Relaxed structures: amorphous SiO2/HfO2 with an oxide layer of 75% Pr and 25% Be

Each slab has the added oxide between SiO2 below and HfO2 above. Learned potentials melted, quenched and relaxed it. DFT then relaxed only its middle, for up to 12 steps.

A slab (Be2Hf24O107Pr6Si24), relaxed in r2SCAN:
163
Lattice="10.5 0 0 0 10.5 0 0 0 29" pbc="T T F"
O 8.038 7.598 5.25
O 1.297 8.131 5.335
O 9.515 9.741 5.272
O 1.598 0.231 5.5
O 1.614 5.299 5.453
O 8.597 4.931 5.635
O 2.584 2.646 5.749
O 6.602 9.758 5.729
Si 0.568 9.525 5.833
Si 8.099 9.102 5.88
O 4.185 0.449 6.21
O 0.085 3.268 6.247
Si 8.619 6.443 6.214
Si 1.216 6.733 6.176
Si 2.69 1.112 6.332
Si 1.607 3.85 6.257
O 10.165 6.702 6.615
Si 9.147 3.828 6.711
O 7.977 2.748 6.877
Si 5.559 10.349 6.869
O 2.138 6.81 7.511
O 8.351 9.051 7.492
O 0.426 9.484 7.459
O 6.371 1.012 7.616
O 7.773 6.522 7.587
O 2.039 4.202 7.776
O 2.243 1.185 7.902
O 9.152 0.88 8.077
Si 7.746 1.691 8.072
O 5.19 9.317 8.1
O 9.245 4.48 8.219
Si 9.56 9.828 8.247
Si 2.451 5.575 8.524
O 6.657 4.666 8.846
Si 8.066 5.465 8.767
O 4.051 5.562 8.769
Si 2.345 1.13 9.497
Si 4.821 9.648 9.632
O 7.459 1.954 9.678
Si 5.283 5.004 9.689
O 3.721 0.319 9.834
O 1.491 5.759 9.799
O 9.701 9.27 9.773
O 8.645 6.216 10.038
O 1.011 0.439 10.053
O 2.326 2.553 10.251
O 4.249 8.273 10.266
O 4.748 3.657 10.403
O 6.179 10.13 10.428
O 1.695 8.596 10.723
Si 0.444 9.625 10.772
Si 6.932 1.042 10.928
O 5.695 5.989 10.922
Si 1.406 5.77 11.39
Si 3.093 8.143 11.411
Si 8.799 6.492 11.617
O 5.755 1.749 11.795
Si 2.013 2.774 11.857
Si 4.873 3.08 11.915
O 1.608 4.336 12.027
O 10.425 6.227 11.982
O 2.658 6.664 11.954
O 7.976 0.626 12.056
O 8.338 7.921 12.111
O 0.015 9.708 12.317
O 7.833 5.403 12.35
O 0.963 1.798 12.461
Si 6.214 5.626 12.455
O 3.476 2.655 12.592
O 3.759 8.961 12.621
O 5.588 4.179 12.859
Pr 6.531 8.988 12.874
Pr 9.482 1.863 13.543
O 5.776 6.793 13.453
O 9.711 4.04 13.771
Si 0.3 9.344 13.898
Be 3.263 9.419 13.972
O 0.045 7.795 14.286
O 1.821 9.795 14.269
Hf 0.142 5.582 14.355
O 9.792 10.239 14.799
O 1.824 4.883 15.023
O 6.88 9.159 15.079
O 4.058 9.484 15.261
Pr 4.582 7.045 15.732
O 3.999 1.724 15.85
O 1.263 1.805 15.762
O 8.423 1.98 15.86
O 9.461 5.885 15.863
Hf 2.905 3.488 16.003
Pr 8.799 8.22 16.044
Hf 2.602 0.275 16.114
O 4.452 4.704 16.167
Pr 6.362 0.712 16.299
Hf 10.013 1.169 16.867
O 6.269 6.285 17.119
O 0.883 10.08 17.119
O 8.425 10.214 17.292
Be 5.431 4.838 17.399
O 3.101 7.094 17.423
Pr 8.616 4.469 17.494
O 10.295 2.917 17.846
O 6.347 3.528 17.75
O 2.489 3.524 17.856
O 8.477 6.989 18.09
O 3.17 10.478 18.054
O 6.159 10.348 18.419
O 9.944 0.664 18.976
O 10.301 5.146 19.147
O 4.957 5.322 19.063
Hf 6.577 6.835 19.052
Hf 1.244 10.204 19.127
Hf 1.174 3.527 19.268
Hf 3.379 6.787 19.284
Hf 8.092 10.451 19.302
O 5.049 8.101 19.372
O 0.153 8.522 19.407
Hf 4.457 10.176 19.504
O 4.698 1.696 19.645
Hf 5.799 3.227 19.644
Hf 9.664 6.926 19.661
O 1.778 1.624 19.925
O 7.394 1.795 19.919
O 7.496 5.234 19.907
O 2.645 8.79 19.945
O 2.263 5.213 19.966
O 7.731 8.51 19.955
O 3.71 3.407 21.56
O 8.962 3.406 21.564
O 3.712 6.907 21.556
O 8.964 6.905 21.562
O 3.712 10.407 21.558
O 8.963 10.406 21.562
O 1.182 3.407 21.755
O 6.432 3.404 21.754
O 1.183 6.907 21.753
O 6.436 6.905 21.753
O 1.184 10.406 21.75
O 6.434 10.407 21.754
Hf 2.298 1.658 22.041
Hf 7.55 1.657 22.046
Hf 2.297 5.158 22.041
Hf 7.549 5.154 22.044
Hf 2.299 8.656 22.039
Hf 7.55 8.656 22.044
Hf 4.961 3.404 23.145
Hf 10.212 3.406 23.148
Hf 4.962 6.905 23.141
Hf 10.213 6.906 23.146
Hf 4.962 10.405 23.144
Hf 10.215 10.405 23.145
O 3.667 1.658 23.516
O 8.919 1.658 23.521
O 3.666 5.161 23.515
O 8.917 5.157 23.52
O 3.668 8.659 23.514
O 8.918 8.659 23.519
O 0.86 1.654 23.568
O 6.109 1.655 23.571
O 0.859 5.157 23.569
O 6.107 5.154 23.566
O 0.861 8.656 23.567
O 6.109 8.655 23.567

A slab (Be2Hf24O107Pr6Si24), relaxed in r2SCAN:
163
Lattice="10.5 0 0 0 10.5 0 0 0 29" pbc="T T F"
O 3.55 8.438 5.316
O 6.117 7.909 5.377
O 8.722 7.001 5.548
O 0.806 8.001 5.51
O 2.307 5.9 5.757
Si 2.321 7.546 5.938
O 5.354 0.035 5.975
O 6.654 5.325 6.018
Si 4.986 8.916 6.003
Si 7.18 6.887 6.108
O 6.625 2.439 6.38
Si 10.06 7.42 6.414
O 7.717 10.283 6.844
Si 6.469 0.862 6.9
O 0.992 3.598 6.951
Si 6.401 3.985 6.961
Si 1.484 5.181 7.005
O 0.138 6.085 7.175
O 4.889 4.062 7.53
O 9.618 8.591 7.466
O 7.299 7.582 7.594
O 2.421 7.739 7.553
O 4.834 8.659 7.609
Si 8.091 9.01 7.831
O 7.447 4.266 8.16
O 2.571 5.163 8.231
Si 1.266 2.675 8.286
O 0.709 1.144 8.398
Si 3.432 8.661 8.403
O 2.777 10.134 8.396
O 6.251 1.048 8.525
O 2.889 2.609 8.477
Si 3.678 4.028 8.597
Si 1.521 0.123 9.375
O 8.243 9.375 9.396
O 8.581 2.093 9.519
O 0.41 3.429 9.525
O 3.799 7.614 9.624
Si 7.079 4.63 9.703
Si 6.997 1.727 9.845
O 0.498 9.397 9.767
O 6.186 6.008 9.908
O 4.127 4.219 10.112
O 6.402 3.244 10.167
Si 9.598 3.015 10.368
Si 9.523 9.016 10.367
O 8.627 4.624 10.489
O 2.065 0.913 10.623
Si 5.033 7.071 10.551
O 9.52 7.409 10.688
O 6.911 0.964 11.214
O 5.468 8.454 11.227
Si 8.995 6.128 11.596
Si 4.101 4.571 11.683
O 9.293 9.945 11.672
O 9.967 2.197 11.754
O 4.319 6.189 11.762
O 4.598 0.387 12.141
O 2.643 4.21 12.219
O 7.611 6.423 12.271
Be 5.999 1.052 12.402
O 10.197 5.475 12.386
Si 4.724 9.29 12.444
Si 9.802 0.68 12.582
Pr 2.754 1.835 12.561
O 5.181 3.79 12.589
O 3.084 8.818 12.611
O 0.893 0.222 12.928
Pr 1.75 6.291 13.059
O 5.758 9.059 13.632
Si 1.893 9.54 13.591
O 6.129 1.741 13.782
O 8.954 0.977 13.882
Si 6.069 3.34 13.948
O 7.488 4.095 14.044
O 1.024 8.322 14.128
O 2.83 0.012 14.473
Pr 6.8 6.533 14.475
O 2.825 2.837 14.788
Pr 9.643 3.33 14.85
O 0.945 5.017 14.86
O 3.307 6.284 14.907
O 5.257 3.948 15.247
O 8.415 7.838 15.192
Pr 7.154 9.928 15.326
O 0.532 1.693 15.742
Hf 2.635 4.612 15.917
O 5.685 8.05 15.924
Hf 3.195 1.288 16.024
Pr 10.47 7.519 16.304
O 5.048 0.739 16.379
Hf 3.931 7.554 16.456
O 9.726 9.878 16.673
Si 0.257 0.655 16.911
O 2.107 8.297 16.886
O 9.053 3.423 16.961
O 6.962 5.535 17.101
Hf 5.794 3.942 17.218
O 4.134 5.685 17.239
O 1.85 0.286 17.254
O 3.501 2.917 17.338
O 1.486 5.441 17.395
O 6.797 2.318 17.631
Be 6.004 0.939 17.691
O 7.001 9.961 17.783
O 4.206 8.891 18.171
O 10.085 1.141 18.323
O 9.55 6.451 18.295
Hf 2.211 9.3 18.738
Hf 8.818 2.749 18.782
Hf 7.645 6.171 18.845
O 0.288 8.925 18.919
Hf 9.003 9.821 18.915
O 5.192 0.81 19.103
O 5.067 4.067 19.136
Hf 0.697 5.521 19.19
O 5.663 7.056 19.235
Hf 3.838 2.285 19.291
Hf 4.03 5.841 19.297
Hf 5.82 9.235 19.261
O 10.39 3.856 19.354
O 7.741 4.363 19.636
O 2.504 7.346 19.628
O 7.796 8.196 19.585
O 2.576 0.73 19.691
O 2.557 4.385 19.736
O 8.019 0.826 19.755
O 3.917 2.502 21.337
O 9.167 2.5 21.336
O 3.918 5.991 21.336
O 9.167 5.997 21.335
O 3.921 9.492 21.331
O 9.173 9.494 21.335
O 1.388 2.495 21.526
O 6.638 2.497 21.53
O 1.389 5.994 21.527
O 6.639 5.995 21.532
O 1.393 9.495 21.534
O 6.644 9.493 21.524
Hf 2.505 0.747 21.816
Hf 7.756 0.747 21.812
Hf 2.508 4.246 21.818
Hf 7.757 4.246 21.818
Hf 2.508 7.744 21.814
Hf 7.759 7.744 21.817
Hf 5.17 2.495 22.922
Hf 10.419 2.495 22.92
Hf 5.17 5.993 22.923
Hf 10.421 5.994 22.921
Hf 5.173 9.492 22.915
Hf 10.42 9.494 22.923
O 1.064 0.747 23.345
O 3.873 0.747 23.287
O 6.314 0.742 23.337
O 9.121 0.749 23.288
O 1.068 4.242 23.344
O 6.318 4.242 23.347
O 3.874 4.252 23.296
O 9.125 4.252 23.293
O 1.069 7.742 23.343
O 3.877 7.745 23.286
O 6.319 7.746 23.344
O 9.127 7.747 23.293

A slab (Be2Hf24O107Pr6Si24), relaxed in r2SCAN:
163
Lattice="10.5 0 0 0 10.5 0 0 0 29" pbc="T T F"
O 10.174 3.996 5.22
O 0.719 6.55 5.288
O 10.313 9.225 5.38
O 7.575 3.194 5.522
O 9.475 1.37 5.611
O 2.319 4.42 5.598
O 6.128 1.006 5.698
Si 9.132 2.937 5.928
O 4.923 3.544 5.872
Si 0.816 5 5.852
Si 0.765 8.012 5.991
O 4.152 6.164 6.141
O 2.261 8.677 6.052
Si 6.217 2.586 6.199
Si 10.264 0.127 6.265
O 5.412 8.695 6.274
Si 3.755 4.588 6.371
O 3.888 0.28 6.451
O 1.303 0.606 6.481
Si 5.433 10.312 6.592
Si 2.505 10.096 6.854
Si 4.936 7.294 7.017
O 9.269 3.171 7.532
O 0.504 5.069 7.45
O 6.242 6.45 7.464
O 0.287 7.834 7.536
O 9.679 10.195 7.728
O 6.409 2.52 7.824
O 3.454 4.271 7.935
O 8.171 8.088 7.885
O 6.099 10.469 8.075
Si 9.75 4.507 8.318
O 4.032 7.667 8.321
Si 9.619 8.668 8.286
O 8.523 5.543 8.444
O 2.544 9.824 8.446
Si 7.463 6.754 8.457
Si 6.594 1.3 8.885
O 8.111 1.385 9.353
O 1.84 2.843 9.404
Si 2.987 3.986 9.429
Si 3.375 8.719 9.356
O 10.116 4.076 9.837
O 9.95 8.666 9.844
O 6.725 7.046 9.891
O 2.381 5.337 10.063
O 5.689 1.384 10.201
O 2.32 7.963 10.309
O 4.128 3.444 10.416
O 4.697 8.966 10.39
O 10.398 1.492 10.538
Si 0.629 2.962 10.467
Si 8.82 1.26 10.766
Si 5.592 7.604 10.915
Si 2.716 6.566 11.064
O 4.362 6.573 11.249
Si 4.824 2.263 11.267
Si 9.664 9.087 11.38
O 8.549 10.295 11.356
O 8.448 2.333 11.955
O 1.07 3.191 11.986
O 9.019 7.815 12.107
O 3.962 1.265 12.162
O 5.908 3.116 12.164
O 6.332 8.034 12.285
O 0.379 9.599 12.301
O 1.872 6.397 12.409
Si 7.146 2.491 12.949
Be 7.782 7.725 13.036
Pr 4.74 9.801 13.176
O 6.758 0.917 13.308
Pr 0.315 1.341 13.41
Pr 1.959 4.44 13.804
Pr 0.356 7.65 13.859
O 2.828 8.711 14.033
O 7.528 3.178 14.331
O 8.472 7.215 14.405
O 6.946 9.245 14.54
Si 7.495 0.232 14.624
O 9.072 0.416 14.728
O 5.876 6.567 14.946
O 0.484 3.047 14.971
O 3.86 4.285 14.957
O 0.829 5.845 15.166
O 1.341 0.518 15.309
O 4.221 0.2 15.402
Be 6.953 2.675 15.626
Hf 2.522 9.573 15.708
O 6.811 1.09 15.883
Hf 7.288 7.584 15.93
Hf 4.965 5.326 16.067
O 0.663 8.588 16.158
O 6.17 3.652 16.559
O 5.691 8.79 16.628
Pr 10.477 4.446 16.774
Pr 10.186 0.538 17.001
Hf 5.266 0.243 17.109
O 8.779 6.297 17.296
O 8.441 9.075 17.383
O 9.125 2.556 17.508
O 3.758 6.218 17.531
O 6.312 6.373 17.531
O 3.443 9.426 17.633
O 4.253 2.453 17.788
Hf 10.204 7.787 17.754
Si 5.728 3.076 18.046
O 6.528 1.694 18.331
Hf 5.018 7.844 18.304
O 1.558 1.051 18.437
O 1.678 3.982 18.384
O 0.892 6.396 18.394
O 0.492 9.286 18.777
O 5.854 9.791 18.837
O 6.516 4.067 19.064
Hf 2.586 5.748 19.133
Hf 7.687 5.967 19.112
Hf 2.735 2.487 19.197
Hf 8.185 2.542 19.226
Hf 7.709 9.323 19.319
Hf 2.33 9.763 19.295
O 8.982 7.633 19.649
O 8.787 0.627 19.66
O 8.985 4.354 19.707
O 6.476 7.562 19.674
O 3.443 7.744 19.692
O 3.673 0.71 19.823
O 3.788 4.219 19.799
O 2.507 2.466 21.38
O 7.758 2.468 21.385
O 2.498 5.951 21.383
O 7.748 5.952 21.385
O 2.506 9.455 21.382
O 7.758 9.455 21.383
O 5.032 2.461 21.577
O 10.281 2.457 21.575
O 5.024 5.96 21.584
O 10.275 5.954 21.579
O 5.028 9.456 21.578
O 10.282 9.452 21.571
Hf 3.917 0.71 21.866
Hf 9.168 0.704 21.865
Hf 3.911 4.208 21.87
Hf 9.158 4.204 21.87
Hf 3.911 7.707 21.87
Hf 9.163 7.703 21.867
Hf 1.249 2.457 22.962
Hf 6.5 2.46 22.967
Hf 1.244 5.952 22.966
Hf 6.495 5.957 22.97
Hf 1.248 9.452 22.962
Hf 6.498 9.457 22.964
O 2.539 0.709 23.331
O 7.791 0.709 23.331
O 2.535 4.206 23.341
O 7.785 4.208 23.346
O 2.536 7.705 23.337
O 7.788 7.705 23.336
O 0.1 0.702 23.39
O 5.351 0.708 23.393
O 0.094 4.204 23.396
O 5.344 4.208 23.399
O 0.096 7.705 23.395
O 5.346 7.712 23.4

A slab (Be2Hf24O107Pr6Si24), relaxed in r2SCAN:
163
Lattice="10.5 0 0 0 10.5 0 0 0 29" pbc="T T F"
O 3.506 0.895 5.147
O 6.03 0.002 5.274
O 0.724 1.404 5.297
O 8.492 1.073 5.375
O 3.828 8.836 5.586
Si 4.524 10.298 5.81
Si 2.151 1.126 6.03
O 1.508 7.546 6.147
Si 7.138 0.727 6.22
Si 9.848 1.529 6.154
O 7.426 4.479 6.203
O 4.62 3.964 6.259
O 1.972 4.996 6.356
O 9.909 5.659 6.437
O 9.697 3.078 6.561
Si 2.565 8.672 6.63
O 6.497 2.115 6.79
Si 0.924 6.165 6.821
O 1.912 10.171 6.751
O 2.488 2.455 6.925
Si 6.124 3.7 6.862
Si 3.104 3.962 6.926
Si 8.919 4.444 6.909
O 4.598 0.019 7.448
O 7.571 10.186 7.403
O 9.974 0.565 7.467
O 3.237 8.404 8.104
Si 8.942 10.105 8.285
O 6.092 4.233 8.405
O 3.309 4.565 8.391
O 0.801 6.593 8.39
O 8.658 4.427 8.527
O 9.435 8.549 8.52
Si 4.135 9.627 8.733
Si 10.428 7.587 9.344
Si 7.375 3.993 9.408
O 7.562 2.366 9.49
O 5.321 8.802 9.483
O 9.363 0.168 9.759
O 3.184 10.16 9.925
Si 3.117 4.392 9.997
O 0.87 8.837 10.055
O 6.853 0.029 10.346
O 3.05 2.882 10.427
Be 2.442 8.838 10.389
O 9.604 6.983 10.606
O 1.895 5.342 10.669
Si 7.179 1.533 10.801
O 7.262 4.663 10.83
Si 10.407 10.086 10.822
Si 6.096 9.206 10.859
O 4.218 5.278 10.965
O 7.238 8.101 11.19
O 2.925 7.772 11.402
O 0.926 0.572 11.534
O 5.855 2.121 11.497
Si 2.935 6.147 11.663
Si 8.736 7.845 11.717
Pr 3.676 1.266 11.82
O 8.449 1.509 11.812
O 9.588 9.228 11.925
O 5.095 9.573 12.091
Pr 5.964 4.241 12.629
Be 0.78 0.873 13.033
O 8.702 7.218 13.189
O 2.973 5.997 13.265
Si 8.492 1.555 13.42
O 4.23 2.719 13.537
O 5.723 6.924 13.511
Pr 3.966 8.312 13.708
O 2.057 0.369 13.756
O 10.108 1.473 13.805
O 7.511 2.77 13.88
O 7.938 0.221 14.193
Si 8.809 6.985 14.776
O 10.129 6.048 14.914
O 5.354 4.873 15.044
Si 5.933 6.352 15.009
Pr 3.263 4.017 15.086
O 4.098 10.406 15.219
Si 2.546 0.373 15.344
Pr 6.14 1.423 15.341
O 7.519 6.167 15.284
Pr 9.761 0.021 15.766
O 8.906 8.231 15.828
O 2.032 1.819 15.955
O 5.073 7.415 15.958
O 1.625 9.725 16.105
Si 0.514 5.83 16.236
O 1.12 4.345 16.255
O 1.759 6.896 16.279
O 8.52 1.785 16.415
O 4.588 2.596 16.441
O 10.066 6.288 17.533
Hf 1.444 2.793 17.706
Hf 1.584 8.254 17.708
O 6.892 9.195 17.84
O 6.453 1.356 17.884
O 3.185 4.113 17.923
O 6.862 6.649 17.882
Hf 5.272 7.95 17.92
O 10.205 9.068 17.949
O 3.433 8.968 17.984
O 0.245 1.189 18.117
Hf 8.302 2.621 18.142
O 10.072 3.683 18.117
O 6.686 3.883 18.062
Hf 8.515 7.811 18.071
Hf 4.841 2.654 18.361
O 2.919 1.582 18.596
O 1.635 6.626 19.118
O 4.766 6.472 19.191
Hf 6.731 0.053 19.435
Hf 10.197 5.197 19.417
Hf 6.735 5.312 19.432
Hf 3.128 5.307 19.494
Hf 3.428 10.408 19.52
Hf 10.138 10.429 19.489
O 8.469 1.192 19.571
O 8.611 6.5 19.623
O 1.526 9.524 19.844
O 5.028 1.159 19.862
O 1.447 4.004 19.918
O 5.132 9.139 19.87
O 8.486 9.156 19.871
O 4.955 4.045 19.973
O 8.439 4.024 19.968
O 3.237 5.149 21.585
O 6.741 5.148 21.581
O 10.252 5.148 21.585
O 3.245 10.397 21.593
O 6.749 10.398 21.595
O 10.25 10.399 21.589
O 3.248 2.621 21.786
O 6.753 2.623 21.783
O 10.251 2.622 21.788
O 3.244 7.873 21.786
O 6.746 7.872 21.777
O 10.245 7.873 21.78
Hf 1.499 3.739 22.073
Hf 4.998 3.738 22.067
Hf 8.502 3.737 22.07
Hf 1.495 8.99 22.074
Hf 4.996 8.99 22.077
Hf 8.497 8.99 22.073
Hf 3.25 1.153 23.177
Hf 6.751 1.155 23.177
Hf 10.251 1.151 23.177
Hf 3.242 6.4 23.171
Hf 6.744 6.402 23.166
Hf 10.245 6.404 23.17
O 1.495 5.11 23.547
O 4.992 5.109 23.536
O 8.495 5.112 23.537
O 1.497 10.359 23.548
O 4.999 10.36 23.55
O 8.504 10.359 23.547
O 1.501 2.302 23.604
O 5.002 2.302 23.596
O 8.5 2.303 23.603
O 4.997 7.55 23.599
O 1.491 7.552 23.6
O 8.492 7.552 23.597

A slab (Be2Hf24O107Pr6Si24), relaxed in r2SCAN:
163
Lattice="10.5 0 0 0 10.5 0 0 0 29" pbc="T T F"
O 3.889 1.062 5.338
O 4.682 3.587 5.254
O 5.248 6.187 5.332
O 7.399 4.626 5.366
O 4.439 8.883 5.428
O 2.062 2.992 5.691
Si 5.783 4.693 5.749
O 0.279 1.008 5.771
O 9.86 3.636 5.942
Si 3.622 2.554 5.977
O 8.658 9.953 6.027
O 9.553 6.292 6.1
Si 5.192 7.603 6.126
Si 4.602 10.347 6.136
O 6.201 0.14 6.303
Si 0.587 2.57 6.263
Si 8.778 4.847 6.266
O 6.732 8.081 6.403
O 0.325 8.695 6.538
Si 10.162 10.208 6.568
Si 7.301 9.563 6.806
Si 10.303 7.266 7.192
O 5.727 4.439 7.342
O 4.367 7.405 7.497
O 3.867 2.398 7.597
O 4.069 10.345 7.681
O 8.222 4.952 7.813
O 1.017 6.368 7.808
O 0.714 2.523 7.878
O 10.142 0.188 8.122
O 9.318 7.638 8.436
O 7.586 9.566 8.408
Si 6.739 4.906 8.499
Si 4.22 1.172 8.623
O 8.725 2.142 8.759
Si 10.347 1.604 8.889
O 5.894 1.425 9.005
Si 4.479 6.776 8.97
O 3.283 5.64 9.072
Si 1.63 5.778 9.246
O 5.983 6.194 9.198
Si 8.557 8.678 9.376
Si 7.25 2.183 9.523
O 6.854 3.785 9.638
O 0.786 4.592 9.869
O 3.386 1.11 9.96
O 3.948 7.981 9.997
O 9.704 9.41 10.301
O 0.299 1.657 10.398
O 1.586 6.923 10.476
O 7.713 7.875 10.501
O 7.79 1.916 11.021
Si 2.729 7.864 11.092
Pr 9.762 3.669 11.385
O 1.59 9.071 11.634
Si 10.384 9.116 11.713
Pr 2.126 1.259 11.8
Si 8.001 7.113 11.902
O 8.532 5.634 11.98
Be 7.135 2.163 12.34
O 3.624 7.463 12.406
O 9.492 7.929 12.476
O 5.927 1.37 12.743
O 6.522 7.296 12.67
O 10.171 10.402 12.721
O 0.887 2.973 12.952
Si 5.04 7.72 13.214
O 8.081 3.024 13.255
O 5.021 9.363 13.4
O 7.594 9.955 13.437
Si 6.103 0.104 13.658
O 3.247 1.438 13.813
Si 9.079 10.313 13.949
O 4.815 6.87 14.612
Si 8.377 2.691 14.79
O 9.006 1.16 14.854
Pr 10.246 6.898 14.877
O 9.571 9.23 15.025
Pr 1.622 2.705 15.096
O 1.513 0.299 15.228
O 5.769 0.421 15.214
O 2.156 6.282 15.183
Hf 3.597 0.141 15.265
O 9.601 3.519 15.495
O 8.114 6.763 15.556
O 7.013 2.903 15.665
Si 3.453 7.077 15.705
O 3.329 8.688 15.736
Pr 6.432 5.268 16.045
O 3.798 1.623 16.558
Hf 0.274 10.077 16.607
O 0.299 8.026 16.791
Hf 5.787 1.791 17.134
O 4.174 6.507 17.072
O 0.603 1.694 17.218
Pr 7.517 8.559 17.158
Hf 9.61 3.224 17.61
O 5.793 10.276 17.632
O 0.757 4.462 17.692
O 5.311 3.837 17.772
O 8.382 4.719 17.824
O 9.088 10.196 17.804
O 6.658 6.513 17.866
O 7.879 2.028 18.055
Be 0 7.411 18.143
O 1.619 10.027 18.123
O 9.068 7.501 18.656
Hf 4.989 6.768 19.002
Hf 1.409 1.409 19.136
O 5.074 1.698 19.135
O 1.223 7.08 19.058
O 2.591 3.078 19.344
Hf 8.204 5.886 19.34
Hf 8.662 0.8 19.422
Hf 1.425 4.973 19.432
O 3.696 8.338 19.374
O 6.193 8.323 19.354
O 10.126 2.423 19.457
Hf 5.091 10.032 19.495
Hf 4.598 3.538 19.587
Hf 1.85 8.876 19.723
O 3.457 5.442 19.947
O 0.046 0.036 20.102
O 3.028 0.206 20.109
O 10.076 5.317 20.122
O 6.341 5.391 20.091
O 6.9 0.248 20.17
O 1.469 4.053 21.748
O 4.968 4.052 21.747
O 1.478 9.303 21.744
O 4.98 9.302 21.749
O 8.474 9.304 21.745
O 8.463 4.054 21.75
O 1.471 1.332 21.938
O 4.972 1.33 21.945
O 8.471 1.335 21.942
O 1.472 6.581 21.942
O 4.975 6.582 21.944
O 8.473 6.582 21.943
Hf 3.222 0.218 22.228
Hf 6.722 0.218 22.231
Hf 10.221 0.219 22.224
Hf 3.222 5.468 22.229
Hf 6.722 5.467 22.232
Hf 10.221 5.468 22.231
Hf 1.469 2.803 23.331
Hf 4.969 2.806 23.333
Hf 8.469 2.804 23.335
Hf 1.475 8.056 23.33
Hf 4.977 8.055 23.334
Hf 8.475 8.055 23.332
O 3.217 4.103 23.706
O 6.712 4.1 23.709
O 10.214 4.1 23.705
O 3.227 9.354 23.705
O 6.728 9.351 23.707
O 10.225 9.351 23.697
O 3.216 1.66 23.754
O 6.72 1.657 23.759
O 10.221 1.657 23.755
O 3.224 6.911 23.754
O 6.726 6.908 23.759
O 10.226 6.909 23.758

A slab (Be2Hf24O107Pr6Si24), relaxed in r2SCAN:
163
Lattice="10.5 0 0 0 10.5 0 0 0 29" pbc="T T F"
O 6.951 3.549 5.197
O 6.337 0.711 5.267
O 8.089 6.135 5.522
O 4.456 2.57 5.567
O 9.718 8.455 5.579
Si 6.037 2.273 5.708
O 7.079 8.586 5.749
O 1.895 8.942 5.731
O 0.237 0.528 5.874
Si 8.378 7.651 6.114
O 2.039 2.406 6.204
Si 7.242 4.876 6.169
Si 0.393 9.435 6.173
O 4.548 9.423 6.238
Si 6.135 9.835 6.188
O 3.613 6.975 6.258
O 5.799 5.492 6.563
Si 3.227 8.515 6.586
O 9.952 2.892 6.695
Si 0.662 1.818 6.78
Si 3.451 2.865 6.823
O 3.433 4.455 7.105
Si 4.321 5.8 7.129
O 6.229 2.314 7.306
O 8.01 4.345 7.514
O 8.595 7.397 7.702
O 6.647 10.227 7.686
O 0.296 9.447 7.786
Si 8.977 3.139 7.978
O 3.767 2.085 8.24
O 2.76 8.645 8.16
Si 6.831 1.205 8.307
O 0.946 1.65 8.391
O 8.358 1.677 8.409
O 4.397 6.359 8.625
Si 1.286 8.733 8.847
O 0.512 7.299 9.024
Si 9.363 7.28 9.117
O 9.922 3.507 9.362
O 6.161 1.415 9.74
Si 0.77 2.506 9.714
Si 3.505 2.67 9.738
O 2.054 3.455 9.732
O 8.979 5.86 9.799
O 4.488 3.975 10.107
Si 4.168 5.659 10.093
O 8.819 8.451 10.067
O 1.54 9.668 10.16
O 2.632 5.919 10.546
O 3.238 1.365 10.698
Si 9.429 4.626 10.697
O 0.654 1.542 10.979
O 5.103 6.46 11.092
Si 1.907 0.417 11.185
O 8.313 3.819 11.418
O 0.36 4.748 11.403
Pr 6.538 2.44 11.725
Si 8.497 8.389 11.666
Si 1.832 5.342 11.828
O 7.169 7.542 11.966
O 5.062 9.119 12.143
O 8.429 9.942 12.108
Si 5.557 7.566 12.217
O 9.714 7.563 12.336
O 2.716 4.221 12.539
O 1.967 10.441 12.686
O 1.512 6.551 12.862
O 5.245 3.424 13.26
O 6.59 0.679 13.401
Be 5.446 9.973 13.362
Si 0.021 6.866 13.556
O 5.015 7.071 13.646
Si 8.038 10.367 13.659
Si 3.729 3.72 13.755
O 3.183 2.248 14.145
O 9.787 5.6 14.185
Pr 2.728 8.704 14.182
O 9.322 0.574 14.327
O 7.677 8.983 14.419
O 0.467 7.919 14.672
O 4.757 9.82 14.733
Pr 1.048 1.761 14.872
O 3.711 4.728 14.993
Pr 5.204 1.502 15.546
Pr 6.009 7.653 15.64
O 1.657 10.23 15.796
Pr 9.566 9.208 15.963
O 0.447 3.748 16.115
Hf 9.406 5.167 16.132
Be 3.329 5.67 16.085
O 3.179 7.253 16.096
O 7.867 3.995 16.191
O 7.207 0.496 16.366
O 8.342 7.031 16.377
O 2.682 1.975 16.758
O 2.77 5.2 17.467
O 6.104 5.87 17.483
O 0.238 6.007 17.623
O 5.576 2.359 17.662
Hf 1.982 0.269 17.824
O 0.409 1.573 17.752
Hf 1.769 3.493 17.757
O 6.072 8.823 17.792
O 0.861 8.908 17.827
Hf 2.04 7.13 17.87
Hf 6.845 4.01 17.97
O 8.598 9.115 18.052
Hf 7.414 0.359 18.282
Hf 7.442 7.202 18.411
O 8.229 2.277 18.546
O 8.374 5.201 18.604
O 3.791 0.193 18.702
O 3.392 7.904 18.976
O 2.966 2.883 19.254
Hf 9.939 1.853 19.49
Hf 4.705 2.087 19.494
O 0.427 3.76 19.54
Hf 10.076 5.686 19.529
Hf 4.908 8.976 19.451
Hf 10.097 9.022 19.518
O 0.983 0.204 19.846
O 8.899 0.18 19.829
O 8.933 7.349 19.811
O 6.065 0.315 19.857
O 6.08 3.591 19.879
O 0.979 7.188 19.872
O 6.215 7.465 19.97
O 4.985 2.002 21.593
O 10.236 2.002 21.586
O 4.986 5.501 21.593
O 10.236 5.502 21.587
O 4.987 9.001 21.592
O 10.237 9.001 21.588
O 2.264 1.997 21.788
O 7.512 1.997 21.788
O 2.264 5.497 21.786
O 7.512 5.498 21.787
O 2.265 8.997 21.784
O 7.514 8.996 21.788
Hf 1.152 0.247 22.072
Hf 6.401 0.246 22.077
Hf 1.151 3.747 22.071
Hf 6.4 3.747 22.076
Hf 1.151 7.247 22.07
Hf 6.4 7.247 22.076
Hf 3.736 1.995 23.177
Hf 8.989 1.996 23.172
Hf 3.736 5.496 23.177
Hf 8.988 5.496 23.173
Hf 3.736 8.995 23.175
Hf 8.989 8.995 23.174
O 5.032 0.248 23.549
O 10.283 0.25 23.544
O 10.283 3.748 23.543
O 10.284 7.249 23.545
O 2.591 0.246 23.599
O 7.843 0.246 23.6
O 2.591 3.748 23.599
O 5.032 3.748 23.551
O 7.843 3.747 23.599
O 2.59 7.246 23.598
O 5.032 7.25 23.55
O 7.843 7.246 23.601
